Relaxed structures: SrZrTeO6

In SrZrTeO6, every Te atom was replaced by S, Se or W. Each began in the structure of SrZrTeO6, and the atoms and the lattice relaxed within its symmetry.

SrZrTeO6 (P312), relaxed in PBEsol (GPAW):
{"group": "P312", "cell": {"a": 5.391, "c": 5.255}, "sites": [["O", "6l", 0.3877, 0.0223, 0.7073], ["Sr", "1a", 0, 0, 0], ["Te", "1f", "2/3", "1/3", 0.5], ["Zr", "1d", "1/3", "2/3", 0.5]]}

SrZrSO6 (P312), relaxed in PBEsol (GPAW):
{"group": "P312", "cell": {"a": 5.107, "c": 5.164}, "sites": [["O", "6l", 0.4062, 0.0565, 0.6892], ["S", "1f", "2/3", "1/3", 0.5], ["Sr", "1a", 0, 0, 0], ["Zr", "1d", "1/3", "2/3", 0.5]]}

SrZrSeO6 (P312), relaxed in PBEsol (GPAW):
{"group": "P312", "cell": {"a": 5.244, "c": 5.241}, "sites": [["O", "6l", 0.3963, 0.0379, 0.6998], ["Se", "1f", "2/3", "1/3", 0.5], ["Sr", "1a", 0, 0, 0], ["Zr", "1d", "1/3", "2/3", 0.5]]}

SrZrWO6 (P312), relaxed in PBEsol (GPAW):
{"group": "P312", "cell": {"a": 5.35, "c": 5.246}, "sites": [["O", "6l", 0.3873, 0.0213, 0.7073], ["Sr", "1a", 0, 0, 0], ["W", "1f", "2/3", "1/3", 0.5], ["Zr", "1d", "1/3", "2/3", 0.5]]}

SrZrWO6 (P312), relaxed in r2SCAN (VASP):
{"group": "P312", "cell": {"a": 5.388, "c": 5.264}, "sites": [["O", "6l", 0.3886, 0.0222, 0.7069], ["Sr", "1a", 0, 0, 0], ["W", "1f", "2/3", "1/3", 0.5], ["Zr", "1d", "1/3", "2/3", 0.5]]}

SrZrSeO6 (P312), held on the lattice of SrZrTeO6, relaxed in HSE06 (VASP):
{"group": "P312", "cell": {"a": 5.399, "c": 5.302}, "sites": [["O", "6l", 0.4036, 0.0414, 0.6927], ["Se", "1f", "2/3", "1/3", 0.5], ["Sr", "1a", 0, 0, 0], ["Zr", "1d", "1/3", "2/3", 0.5]]}

SrZrSeO6 (P312), held on the lattice of SrZrTeO6, relaxed in PBEsol (GPAW):
{"group": "P312", "cell": {"a": 5.391, "c": 5.255}, "sites": [["O", "6l", 0.4004, 0.0377, 0.6973], ["Se", "1f", "2/3", "1/3", 0.5], ["Sr", "1a", 0, 0, 0], ["Zr", "1d", "1/3", "2/3", 0.5]]}
